Relaxed structures: Fm-3m Au(111) on C2/c CaAl4O7(100)

13 cells of Au(111) on 2 of CaAl4O7(100), with [13-4] along [01-1]; the film is strained by +3.8% and −2.4% in the plane and −0.9% along its normal. The learned potential PET-MAD placed the film on the substrate, for up to three pairs of terminations. DFT then relaxed up to 6 Å on each side of the interface, with the rest of the substrate held and the rest of the film rigid, and the same atoms of each slab alone.

The interface (Al48Au65Ca12O84), relaxed in r2SCAN+rVV10:
209
Lattice="5.441 8.8619 0 -5.441 8.8619 0 0 0 43.2" pbc="T T F"
O -2.247 8.642 6.914
O 3.194 8.642 6.914
Ca -1.383 6.538 7.328
Ca -1.383 15.4 7.328
O -2.438 4.479 7.734
O -2.438 13.341 7.734
O -0.465 2.255 7.8
O -0.465 11.117 7.8
O 0.117 5.064 7.965
Al -1.223 9.635 7.986
Al 4.218 9.635 7.986
O 0.117 13.926 7.965
Al -3.555 8.493 8.176
Al 1.886 8.493 8.176
Al -0.992 3.763 8.387
Al -0.992 12.625 8.387
Al 1.705 5.212 8.592
O -3.212 6.866 8.603
O 2.229 6.866 8.603
O 0.091 8.486 8.633
Al 1.705 14.074 8.592
O 0.091 17.347 8.633
O -2.658 9.737 9.071
O 2.783 9.737 9.071
O -1.191 3.864 10.226
O -1.191 12.726 10.226
O 1.527 4.707 10.278
O 1.527 13.569 10.278
Al 0.106 8.076 10.522
Al 0.106 16.938 10.522
Al -2.609 9.658 10.808
Al 2.832 9.658 10.808
O -0.55 6.548 11.024
O -0.55 15.41 11.024
Al -0.035 4.893 11.132
Al -0.035 13.755 11.132
O -3.755 8.389 11.208
O 1.686 8.389 11.208
O -0.977 9.252 11.242
O 4.464 9.252 11.242
Al -2.703 12.707 11.205
Al 2.738 12.707 11.205
O -3.179 11.099 11.525
O 2.262 11.099 11.525
Ca 0.403 1.705 12.659
O 0.403 4.14 12.659
O -2.318 4.722 12.659
Ca -2.318 7.157 12.659
Ca 3.123 7.157 12.659
Ca 0.403 10.567 12.659
O 0.403 13.002 12.659
O -2.318 13.584 12.659
O -1.325 2.263 14.12
Al -1.837 3.909 14.137
Al 0.884 4.953 14.137
O -4.046 6.599 14.12
O 1.395 6.599 14.12
O -0.899 8.396 14.071
O 4.542 8.396 14.071
O -3.619 9.328 14.071
O 1.822 9.328 14.071
O -1.325 11.125 14.12
Al -1.837 12.771 14.137
Al 0.884 13.815 14.137
Al -4.726 8.095 14.665
Al 0.715 8.095 14.665
Al -2.005 9.628 14.665
Al 3.436 9.628 14.665
O 2.036 3.926 15.028
O -0.685 4.936 15.028
O 2.036 12.788 15.028
O -0.684 13.798 15.028
O -4.833 8.357 16.433
O 0.608 8.357 16.433
O -2.112 9.367 16.433
O 3.329 9.367 16.433
Al 1.929 3.664 16.797
Al -0.791 5.197 16.797
Al 1.929 12.526 16.797
Al -0.792 14.059 16.797
O 1.249 2.168 17.342
O -1.471 6.694 17.342
O 3.969 6.694 17.342
Al -0.96 8.34 17.325
Al 4.481 8.34 17.325
Al -3.681 9.384 17.325
Al 1.76 9.384 17.325
O 1.249 11.03 17.342
O -1.898 3.965 17.391
O 0.822 4.897 17.391
O -1.898 12.827 17.391
O 0.822 13.759 17.391
Ca -0.479 2.726 18.802
Ca -3.199 6.136 18.802
Ca 2.242 6.136 18.802
O -3.199 8.571 18.802
O 2.242 8.571 18.802
O -0.479 9.153 18.802
O 4.962 9.153 18.802
Ca -0.479 11.588 18.802
O -2.302 11.046 19.997
O 3.123 11.055 19.973
O 0.907 4.026 20.23
O 0.91 12.902 20.224
O -1.76 4.916 20.264
Al -0.053 8.387 20.328
Al -2.811 9.433 20.265
Al 2.625 9.443 20.258
O -1.763 13.772 20.262
Al -0.048 17.268 20.333
O 0.484 6.737 20.418
O 0.477 15.613 20.416
Al -2.9 12.498 20.672
Al 2.542 12.505 20.664
Al -0.172 5.216 20.936
Al -0.175 14.089 20.923
O -1.627 8.514 21.175
O 3.826 8.562 21.181
O -4.333 9.448 21.235
O 1.098 9.442 21.218
O 2.569 12.437 22.407
O -2.874 12.461 22.416
O -0.184 4.785 22.812
O -0.178 13.659 22.794
O 3.129 6.445 22.926
Al -1.787 8.043 22.884
Al 3.665 8.091 22.884
O -2.34 6.402 22.967
Al 0.909 9.527 23.046
Al -4.504 9.54 23.073
Al -1.953 4.781 23.349
Al -1.943 13.686 23.313
O -0.176 8.214 23.437
Al 1.1 12.503 23.439
Al 1.121 3.673 23.482
O -0.176 17.112 23.467
O 0.406 2.173 23.721
O -3.045 8.865 23.721
O 2.381 8.887 23.708
O 0.351 11.019 23.67
Ca 1.303 6.815 24.226
Ca 1.264 15.646 24.238
O 2.178 4.632 24.572
O 2.13 13.419 24.581
Au -1.991 9.414 26.737
Au 0.942 10.022 26.747
Au 1.317 2.47 26.81
Au -0.696 4.609 26.782
Au 3.027 8.029 26.796
Au -4.961 8.63 26.811
Au 3.911 10.734 26.772
Au -1.089 12.071 26.783
Au 1.821 12.78 26.82
Au -0.366 14.805 26.809
Au 2.215 5.235 26.881
Au 0.048 7.34 26.891
Au -2.779 6.713 26.951
Au 2.249 11.161 29.128
Au -0.263 2.967 29.168
Au -2.34 5.012 29.197
Au 0.583 5.688 29.188
Au 3.478 6.369 29.187
Au -1.517 7.774 29.242
Au 1.42 8.444 29.175
Au 4.324 9.117 29.186
Au -3.613 9.764 29.162
Au -0.675 10.465 29.153
Au -2.762 12.474 29.171
Au 0.169 13.185 29.16
Au 0.953 15.911 29.2
Au 0.184 1.355 31.508
Au -1.909 3.4 31.508
Au 1.021 4.081 31.508
Au -1.071 6.126 31.508
Au 1.858 6.808 31.508
Au -3.164 8.171 31.508
Au -0.234 8.853 31.508
Au 2.695 9.535 31.508
Au -2.327 10.898 31.508
Au 0.603 11.58 31.508
Au -1.49 13.625 31.508
Au 1.44 14.306 31.508
Au -0.653 16.352 31.508
Au 1.454 2.478 33.851
Au -0.639 4.523 33.851
Au 2.291 5.204 33.851
Au -2.731 6.568 33.851
Au 0.199 7.249 33.851
Au 3.128 7.931 33.851
Au -4.824 8.613 33.851
Au -1.894 9.294 33.851
Au 1.036 9.976 33.851
Au 3.965 10.658 33.851
Au -1.057 12.021 33.851
Au 1.873 12.703 33.851
Au -0.22 14.748 33.851
Au -0.206 2.921 36.251
Au -2.299 4.967 36.251
Au 0.631 5.648 36.251
Au 3.561 6.33 36.251
Au -1.462 7.693 36.251
Au 1.468 8.375 36.251
Au 4.398 9.057 36.251
Au -3.554 9.738 36.251
Au -0.625 10.42 36.251
Au 2.305 11.102 36.251
Au -2.717 12.465 36.251
Au 0.212 13.147 36.251
Au 1.049 15.873 36.251

The strained slab of Fm-3m Au(111) alone (Au65), relaxed in r2SCAN+rVV10:
65
Lattice="5.441 8.8619 0 -5.441 8.8619 0 0 0 23.04" pbc="T T F"
Au 1.347 2.55 6.823
Au -0.744 4.596 6.823
Au 2.185 5.277 6.823
Au -2.837 6.641 6.823
Au 0.091 7.324 6.823
Au 3.021 8.004 6.823
Au -4.931 8.685 6.823
Au -2.002 9.368 6.824
Au 0.931 10.05 6.823
Au 3.86 10.731 6.823
Au -1.162 12.093 6.823
Au 1.768 12.777 6.824
Au -0.327 14.82 6.823
Au -0.278 2.968 9.191
Au -2.37 5.013 9.19
Au 0.56 5.695 9.19
Au 3.489 6.376 9.19
Au -1.534 7.74 9.19
Au 1.396 8.422 9.19
Au 4.326 9.103 9.19
Au -3.627 9.784 9.19
Au -0.696 10.466 9.19
Au 2.234 11.149 9.19
Au -2.789 12.511 9.19
Au 0.141 13.193 9.19
Au 0.977 15.919 9.19
Au 0.178 1.348 11.521
Au -1.915 3.393 11.521
Au 1.015 4.074 11.521
Au -1.078 6.12 11.521
Au 1.852 6.801 11.521
Au -3.171 8.165 11.521
Au -0.241 8.846 11.521
Au 2.689 9.528 11.521
Au -2.334 10.891 11.521
Au 0.596 11.573 11.521
Au -1.497 13.618 11.521
Au 1.433 14.3 11.521
Au -0.66 16.345 11.521
Au 1.448 2.471 13.865
Au -0.645 4.516 13.865
Au 2.284 5.198 13.865
Au -2.738 6.561 13.865
Au 0.192 7.243 13.865
Au 3.122 7.924 13.865
Au -4.831 8.606 13.865
Au -1.901 9.288 13.865
Au 1.029 9.969 13.865
Au 3.959 10.651 13.865
Au -1.064 12.014 13.865
Au 1.866 12.696 13.865
Au -0.227 14.741 13.865
Au -0.213 2.915 16.264
Au -2.305 4.96 16.264
Au 0.624 5.641 16.264
Au 3.554 6.323 16.264
Au -1.468 7.686 16.264
Au 1.461 8.368 16.264
Au 4.391 9.05 16.264
Au -3.561 9.732 16.264
Au -0.631 10.413 16.264
Au 2.298 11.095 16.264
Au -2.724 12.458 16.264
Au 0.206 13.14 16.264
Au 1.043 15.867 16.264
